Relaxed structures from a DFT study of the reaction CH3OH* → CH3O* + H* on Mo(110) precovered with 6.2 Br per nm²

They can include metastable forms and reference structures, such as a clean host or a free molecule. Learned potentials proposed many of the starting structures, and made any amorphous part.

A slab (Br7Mo64), relaxed in rev-vdW-DF2 with the first 32 atoms held:
71
Lattice="10.9074 0 0 -3.6358 10.2836 0 0 0 25" pbc="T T F"
Mo 0 0 6
Mo 2.727 0 6
Mo 5.454 0 6
Mo 8.181 0 6
Mo -0.909 2.571 6
Mo 1.818 2.571 6
Mo 4.545 2.571 6
Mo 7.272 2.571 6
Mo -1.818 5.142 6
Mo 0.909 5.142 6
Mo 3.636 5.142 6
Mo 6.363 5.142 6
Mo -2.727 7.713 6
Mo 0 7.713 6
Mo 2.727 7.713 6
Mo 5.454 7.713 6
Mo 0.909 1.285 8.226
Mo 3.636 1.285 8.226
Mo 6.363 1.285 8.226
Mo 9.089 1.285 8.226
Mo 0 3.856 8.226
Mo 2.727 3.856 8.226
Mo 5.454 3.856 8.226
Mo 8.181 3.856 8.226
Mo -0.909 6.427 8.226
Mo 1.818 6.427 8.226
Mo 4.545 6.427 8.226
Mo 7.272 6.427 8.226
Mo -1.818 8.998 8.226
Mo 0.909 8.998 8.226
Mo 3.636 8.998 8.226
Mo 6.363 8.998 8.226
Mo 5.44 0.01 10.41
Mo 7.276 2.56 10.449
Mo 0.011 7.712 10.449
Mo 2.723 0.015 10.472
Mo -0.907 2.57 10.48
Mo 1.803 2.581 10.469
Mo 4.529 2.57 10.472
Mo 0.911 5.14 10.48
Mo 3.651 5.132 10.453
Mo 6.361 5.14 10.476
Mo 9.075 5.152 10.453
Mo -2.726 7.716 10.476
Mo 2.737 7.706 10.479
Mo 5.441 7.721 10.453
Mo -3.622 10.272 10.453
Mo 4.554 10.276 10.479
Mo 7.227 6.459 12.547
Mo 3.548 9.06 12.54
Mo 3.706 1.236 12.562
Mo 9.151 1.258 12.569
Mo 5.48 3.818 12.563
Mo -0.056 3.896 12.569
Mo 1.863 6.378 12.57
Mo -1.774 8.987 12.563
Mo 0.903 1.29 12.742
Mo 6.354 1.324 12.658
Mo 8.175 3.846 12.738
Mo 2.72 3.86 12.742
Mo -0.9 6.436 12.737
Mo 4.538 6.423 12.738
Mo 0.87 8.993 12.658
Mo 6.364 9.005 12.739
Br 7.879 1.96 14.774
Br 1.052 3.113 14.784
Br 4.418 4.596 14.801
Br 8.352 5.663 14.767
Br 0.778 7.344 14.774
Br 4.669 8.267 14.755
Br -2.861 9.728 14.801
